Relaxed structures: Pm-3m LuMg(100) on I-42d ZnGeAs2(100)

9 cells of LuMg(100) on 2 of ZnGeAs2(100), with [001] along [001]; the film is strained by +1.6% and +0.3% in the plane and −0.9% along its normal. The learned potential PET-MAD placed the film on the substrate, for up to three pairs of terminations. DFT then relaxed up to 6 Å on each side of the interface, with the rest of the substrate held and the rest of the film rigid, and the same atoms of each slab alone.

The interface (64 As, 32 Ge, 36 Lu, 36 Mg and 32 Zn atoms), relaxed in r2SCAN+rVV10:
200
Lattice="0 11.166 0 -11.3101 0 0 0 0 50.4" pbc="T T F"
Ge -6.095 6.124 6.848
Ge -0.44 6.124 6.848
Zn -11.301 0.007 8.354
Zn -5.646 0.007 8.354
As -9.602 1.556 8.493
As -3.947 1.556 8.493
As -7.303 9.549 8.651
As -1.648 9.549 8.651
As -6.467 4.76 8.764
As -0.812 4.76 8.764
As -10.331 6.553 8.811
As -4.676 6.553 8.811
Zn -11.151 2.689 10.03
Zn -5.496 2.689 10.03
Ge -8.551 0.016 10.071
Ge -2.896 0.016 10.071
Zn -8.397 5.554 10.116
Zn -2.742 5.554 10.116
Ge -5.734 8.371 10.152
Ge -0.079 8.371 10.152
As -7.066 1.413 11.483
As -1.411 1.413 11.483
As -9.867 4.167 11.524
As -4.212 4.167 11.524
As -9.908 9.747 11.534
As -4.253 9.747 11.534
As -7.107 6.988 11.594
As -1.452 6.988 11.594
Zn -5.655 0 12.941
Zn 0 0 12.941
Ge -8.483 2.792 12.941
Ge -2.828 2.792 12.941
Ge -5.655 5.583 12.941
Ge 0 5.583 12.941
Zn -8.483 8.374 12.941
Zn -2.828 8.374 12.941
As -9.893 1.396 14.354
As -4.238 1.396 14.354
As -7.069 4.187 14.351
As -1.414 4.187 14.351
As -9.9 6.979 14.354
As -4.245 6.979 14.354
As -7.069 9.77 14.358
As -1.414 9.77 14.358
Ge -8.483 0 15.768
Ge -2.828 0 15.768
Zn -5.655 2.792 15.768
Zn 0 2.792 15.768
Zn -8.483 5.583 15.768
Zn -2.828 5.583 15.768
Ge -5.655 8.374 15.768
Ge 0 8.374 15.768
As -7.072 1.396 17.182
As -1.417 1.396 17.182
As -9.896 4.187 17.186
As -4.241 4.187 17.186
As -7.065 6.979 17.182
As -1.41 6.979 17.182
As -9.896 9.77 17.178
As -4.241 9.77 17.178
Zn -5.655 0 18.596
Zn 0 0 18.596
Ge -8.483 2.792 18.596
Ge -2.828 2.792 18.596
Ge -5.655 5.583 18.596
Ge 0 5.583 18.596
Zn -8.483 8.374 18.596
Zn -2.828 8.374 18.596
As -9.893 1.396 20.01
As -4.238 1.396 20.01
As -7.069 4.187 20.006
As -1.414 4.187 20.006
As -9.9 6.979 20.01
As -4.245 6.979 20.01
As -7.069 9.77 20.013
As -1.414 9.77 20.013
Ge -8.483 0 21.423
Ge -2.828 0 21.423
Zn -5.655 2.792 21.423
Zn 0 2.792 21.423
Zn -8.483 5.583 21.423
Zn -2.828 5.583 21.423
Ge -5.655 8.374 21.423
Ge 0 8.374 21.423
As -7.072 1.396 22.837
As -1.417 1.396 22.837
As -9.896 4.187 22.841
As -4.241 4.187 22.841
As -7.065 6.979 22.837
As -1.41 6.979 22.837
As -9.896 9.77 22.834
As -4.241 9.77 22.834
Zn -5.652 0.03 24.213
Ge -8.558 2.743 24.211
Ge -5.581 5.624 24.212
Zn -8.507 8.308 24.209
Zn -0.122 11.126 24.24
Ge -2.834 2.769 24.306
Ge -11.299 5.617 24.305
Zn -2.732 8.388 24.288
As -7.025 4.143 25.456
As -7.092 9.759 25.51
As -10.037 1.386 25.629
As -4.17 1.253 25.703
As -4.186 7.004 25.712
As -9.961 7.103 25.731
As -1.403 4.195 25.769
As -1.371 9.755 25.842
Zn -8.186 5.802 26.666
Zn -5.919 2.493 26.791
Ge -8.896 10.749 26.849
Ge -5.319 8.848 26.94
Zn -11.187 2.895 27.22
Zn -2.872 5.529 27.214
Ge -3.126 10.759 27.241
Ge -10.855 8.881 27.316
As -7.362 1.022 28.119
As -6.931 7.168 28.233
As -4.762 4.14 28.283
As -9.32 4.262 28.254
As -1.476 6.341 29.434
As -1.204 2.383 29.475
Zn -4.999 6.322 29.549
Zn -8.973 6.399 29.566
Ge -8.798 2.331 29.698
Ge -4.927 2.363 30.022
Lu -2.989 0.416 30.093
Lu -6.916 4.345 30.124
As -4.987 9.774 30.07
As -8.915 9.938 30.124
Lu -11.018 8.29 30.262
Lu -3.021 4.309 30.413
Lu -10.89 4.381 30.426
Lu -6.849 0.52 30.728
Lu -10.763 0.637 30.714
Lu -7.015 8.125 30.757
Lu -3.117 8.062 30.912
Mg -8.935 6.173 32.445
Mg -8.801 2.596 32.512
Mg -5.041 6.105 32.517
Mg -1.332 2.473 32.56
Mg -4.997 2.594 32.634
Mg -1.244 6.178 32.594
Mg -1.308 10.018 32.639
Mg -8.906 9.952 32.746
Mg -4.974 9.99 32.737
Lu -10.714 0.72 34.513
Lu -6.952 0.685 34.512
Lu -10.721 4.344 34.467
Lu -6.98 4.41 34.483
Lu -3.124 4.397 34.516
Lu -10.747 8.045 34.502
Lu -3.152 8.03 34.516
Lu -6.937 8.06 34.492
Lu -3.155 0.685 34.555
Mg -8.827 2.515 36.326
Mg -5.057 2.515 36.326
Mg -1.287 2.515 36.326
Mg -8.827 6.237 36.326
Mg -5.057 6.237 36.326
Mg -1.287 6.237 36.326
Mg -8.827 9.959 36.326
Mg -5.057 9.959 36.326
Mg -1.287 9.959 36.326
Lu -10.712 0.654 38.164
Lu -6.942 0.654 38.164
Lu -3.172 0.654 38.164
Lu -10.712 4.376 38.164
Lu -6.942 4.376 38.164
Lu -3.172 4.376 38.164
Lu -10.712 8.098 38.164
Lu -6.942 8.098 38.164
Lu -3.172 8.098 38.164
Mg -8.825 2.513 39.962
Mg -5.055 2.513 39.962
Mg -1.285 2.513 39.962
Mg -8.825 6.235 39.962
Mg -5.055 6.235 39.962
Mg -1.285 6.235 39.962
Mg -8.825 9.957 39.962
Mg -5.055 9.957 39.962
Mg -1.285 9.957 39.962
Lu -10.711 0.653 41.794
Lu -6.941 0.653 41.794
Lu -3.171 0.653 41.794
Lu -10.711 4.375 41.794
Lu -6.941 4.375 41.794
Lu -3.171 4.375 41.794
Lu -10.711 8.097 41.794
Lu -6.941 8.097 41.794
Lu -3.171 8.097 41.794
Mg -8.826 2.511 43.668
Mg -5.056 2.511 43.668
Mg -1.286 2.511 43.668
Mg -8.826 6.233 43.668
Mg -5.056 6.233 43.668
Mg -1.286 6.233 43.668
Mg -8.826 9.955 43.668
Mg -5.056 9.955 43.668
Mg -1.286 9.955 43.668

The strained slab of Pm-3m LuMg(100) alone (36 Lu and 36 Mg atoms), relaxed in r2SCAN+rVV10:
72
Lattice="0 11.166 0 -11.3101 0 0 0 0 25.92" pbc="T T F"
Lu -10.711 0.641 6.582
Lu -6.941 0.641 6.582
Lu -3.171 0.641 6.582
Lu -10.711 4.363 6.582
Lu -6.941 4.363 6.582
Lu -3.171 4.363 6.582
Lu -10.711 8.085 6.582
Lu -6.941 8.085 6.582
Lu -3.171 8.085 6.582
Mg -8.826 2.501 8.338
Mg -5.056 2.501 8.338
Mg -1.286 2.501 8.338
Mg -8.826 6.223 8.338
Mg -5.056 6.223 8.338
Mg -1.286 6.223 8.338
Mg -8.826 9.945 8.338
Mg -5.056 9.945 8.338
Mg -1.286 9.945 8.338
Lu -10.711 0.64 10.152
Lu -6.941 0.64 10.152
Lu -3.171 0.64 10.152
Lu -10.711 4.362 10.152
Lu -6.941 4.362 10.152
Lu -3.171 4.362 10.152
Lu -10.711 8.084 10.152
Lu -6.941 8.084 10.152
Lu -3.171 8.084 10.152
Mg -8.827 2.501 11.996
Mg -5.057 2.501 11.996
Mg -1.287 2.501 11.996
Mg -8.827 6.223 11.996
Mg -5.057 6.223 11.996
Mg -1.287 6.223 11.996
Mg -8.827 9.945 11.996
Mg -5.057 9.945 11.996
Mg -1.287 9.945 11.996
Lu -10.712 0.64 13.835
Lu -6.942 0.64 13.835
Lu -3.172 0.64 13.835
Lu -10.712 4.362 13.835
Lu -6.942 4.362 13.835
Lu -3.172 4.362 13.835
Lu -10.712 8.084 13.835
Lu -6.942 8.084 13.835
Lu -3.172 8.084 13.835
Mg -8.825 2.498 15.633
Mg -5.055 2.498 15.633
Mg -1.285 2.498 15.633
Mg -8.825 6.22 15.633
Mg -5.055 6.22 15.633
Mg -1.285 6.22 15.633
Mg -8.825 9.942 15.633
Mg -5.055 9.942 15.633
Mg -1.285 9.942 15.633
Lu -10.711 0.639 17.465
Lu -6.941 0.639 17.465
Lu -3.171 0.639 17.465
Lu -10.711 4.361 17.465
Lu -6.941 4.361 17.465
Lu -3.171 4.361 17.465
Lu -10.711 8.083 17.465
Lu -6.941 8.083 17.465
Lu -3.171 8.083 17.465
Mg -8.826 2.497 19.339
Mg -5.056 2.497 19.339
Mg -1.286 2.497 19.339
Mg -8.826 6.219 19.339
Mg -5.056 6.219 19.339
Mg -1.286 6.219 19.339
Mg -8.826 9.941 19.339
Mg -5.056 9.941 19.339
Mg -1.286 9.941 19.339

The interface (64 As, 32 Ge, 36 Lu, 36 Mg and 32 Zn atoms), relaxed in r2SCAN+rVV10:
200
Lattice="0 11.166 0 -11.3101 0 0 0 0 50.4" pbc="T T F"
As -10.248 0.611 7.022
As -4.593 0.611 7.022
As -6.368 9.987 7.125
As -0.713 9.987 7.125
Ge -8.405 10.941 8.519
Ge -2.75 10.941 8.519
Ge -10.844 8.264 8.595
Ge -5.189 8.264 8.595
Zn -10.958 2.243 8.678
Zn -5.303 2.243 8.678
Zn -9.118 6.415 8.873
Zn -3.463 6.415 8.873
As -9.92 4.216 9.805
As -4.264 4.216 9.805
As -7.188 1.42 9.882
As -1.533 1.42 9.882
As -6.989 7.1 9.858
As -1.333 7.1 9.858
As -9.784 9.775 10.152
As -4.129 9.775 10.152
Zn -5.702 0.058 11.321
Zn -0.048 0.058 11.321
Ge -8.504 2.842 11.321
Ge -2.849 2.842 11.321
Ge -5.717 5.573 11.287
Ge -0.062 5.573 11.287
Zn -8.41 8.329 11.414
Zn -2.755 8.329 11.414
As -7.069 4.187 12.75
As -1.414 4.187 12.75
As -9.893 1.396 12.753
As -4.238 1.396 12.753
As -9.9 6.979 12.753
As -4.245 6.979 12.753
As -7.069 9.77 12.757
As -1.414 9.77 12.757
Ge -8.483 0 14.167
Ge -2.828 0 14.167
Zn -5.655 2.792 14.167
Zn 0 2.792 14.167
Zn -8.483 5.583 14.167
Zn -2.828 5.583 14.167
Ge -5.655 8.374 14.167
Ge 0 8.374 14.167
As -7.072 1.396 15.581
As -1.417 1.396 15.581
As -9.896 4.187 15.584
As -4.241 4.187 15.584
As -7.065 6.979 15.581
As -1.41 6.979 15.581
As -9.896 9.77 15.577
As -4.241 9.77 15.577
Zn -5.655 0 16.995
Zn 0 0 16.995
Ge -8.483 2.792 16.995
Ge -2.828 2.792 16.995
Ge -5.655 5.583 16.995
Ge 0 5.583 16.995
Zn -8.483 8.374 16.995
Zn -2.828 8.374 16.995
As -9.893 1.396 18.409
As -4.238 1.396 18.409
As -7.069 4.187 18.405
As -1.414 4.187 18.405
As -9.9 6.979 18.409
As -4.245 6.979 18.409
As -7.069 9.77 18.412
As -1.414 9.77 18.412
Ge -8.483 0 19.822
Ge -2.828 0 19.822
Zn -5.655 2.792 19.822
Zn 0 2.792 19.822
Zn -8.483 5.583 19.822
Zn -2.828 5.583 19.822
Ge -5.655 8.374 19.822
Ge 0 8.374 19.822
As -7.072 1.396 21.236
As -1.417 1.396 21.236
As -9.896 4.187 21.24
As -4.241 4.187 21.24
As -7.065 6.979 21.236
As -1.41 6.979 21.236
As -9.896 9.77 21.232
As -4.241 9.77 21.232
Zn -5.655 0 22.65
Zn 0 0 22.65
Ge -8.483 2.792 22.65
Ge -2.828 2.792 22.65
Ge -5.655 5.583 22.65
Ge 0 5.583 22.65
Zn -8.483 8.374 22.65
Zn -2.828 8.374 22.65
As -4.207 1.385 24.032
As -7.086 4.194 24.049
As -4.139 6.907 24.018
As -7.13 9.797 23.988
As -9.948 1.401 24.13
As -1.358 4.135 24.077
As -9.901 6.978 24.064
As -1.397 9.767 24.124
Ge -5.602 8.383 25.209
Zn -5.664 2.758 25.374
Ge -2.831 0.044 25.511
Zn -8.585 5.484 25.465
Zn -2.635 5.63 25.5
Ge -11.267 8.361 25.547
Ge -8.48 11.162 25.517
Zn -0.056 2.769 25.689
As -6.976 7.018 26.569
As -4.519 9.915 26.691
As -4.195 4.193 26.769
As -7.089 1.444 26.886
As -10.041 4.348 26.994
As -1.445 7.198 27.08
As -9.927 9.765 27.126
As -1.653 1.381 27.217
Ge -9.141 2.275 27.945
Zn -7.847 8.699 28.03
Zn -2.77 9.046 28.017
Ge -5.678 5.626 28.06
Zn -6.234 10.753 28.253
Ge -3.792 2.395 28.373
Zn -0.61 10.524 28.636
Lu -2.194 4.995 28.826
Ge -0.317 7.04 29.438
Lu -9.727 5.03 29.643
As -4.022 6.991 29.666
As -7.711 3.149 29.926
As -0.438 3.185 29.931
As -7.886 7.092 29.974
Lu -2.187 1.116 30.206
Lu -9.84 8.971 30.218
Lu -9.838 1.391 30.537
Lu -5.754 1.366 30.453
Lu -5.875 8.894 30.492
Lu -6.044 5.184 30.709
Lu -2.064 8.809 30.725
Mg -3.888 3.291 32.419
Mg -0.254 6.769 32.375
Mg -0.331 3.304 32.519
Mg -3.971 6.86 32.467
Mg -7.888 10.691 32.497
Mg -4.014 10.694 32.484
Mg -0.27 10.731 32.529
Mg -7.976 3.221 32.553
Mg -7.978 7.013 32.564
Lu -5.926 1.381 34.324
Lu -5.928 5.079 34.327
Lu -5.913 8.822 34.321
Lu -2.147 8.786 34.34
Lu -2.179 1.348 34.379
Lu -9.749 1.357 34.43
Lu -9.808 8.83 34.383
Lu -9.746 5.099 34.457
Lu -2.187 5.117 34.491
Mg -7.842 3.232 36.202
Mg -4.072 3.232 36.202
Mg -0.302 3.232 36.202
Mg -7.842 6.954 36.202
Mg -4.072 6.954 36.202
Mg -0.302 6.954 36.202
Mg -7.842 10.676 36.202
Mg -4.072 10.676 36.202
Mg -0.302 10.676 36.202
Lu -9.727 1.371 38.041
Lu -5.957 1.371 38.041
Lu -2.187 1.371 38.041
Lu -9.727 5.093 38.041
Lu -5.957 5.093 38.041
Lu -2.187 5.093 38.041
Lu -9.727 8.815 38.041
Lu -5.957 8.815 38.041
Lu -2.187 8.815 38.041
Mg -7.841 3.229 39.838
Mg -4.071 3.229 39.838
Mg -0.301 3.229 39.838
Mg -7.841 6.952 39.838
Mg -4.071 6.952 39.838
Mg -0.301 6.952 39.838
Mg -7.841 10.674 39.838
Mg -4.071 10.674 39.838
Mg -0.301 10.674 39.838
Lu -9.726 1.37 41.67
Lu -5.956 1.37 41.67
Lu -2.186 1.37 41.67
Lu -9.726 5.092 41.67
Lu -5.956 5.092 41.67
Lu -2.186 5.092 41.67
Lu -9.726 8.814 41.67
Lu -5.956 8.814 41.67
Lu -2.186 8.814 41.67
Mg -7.842 3.228 43.544
Mg -4.072 3.228 43.544
Mg -0.302 3.228 43.544
Mg -7.842 6.95 43.544
Mg -4.072 6.95 43.544
Mg -0.302 6.95 43.544
Mg -7.842 10.672 43.544
Mg -4.072 10.672 43.544
Mg -0.302 10.672 43.544
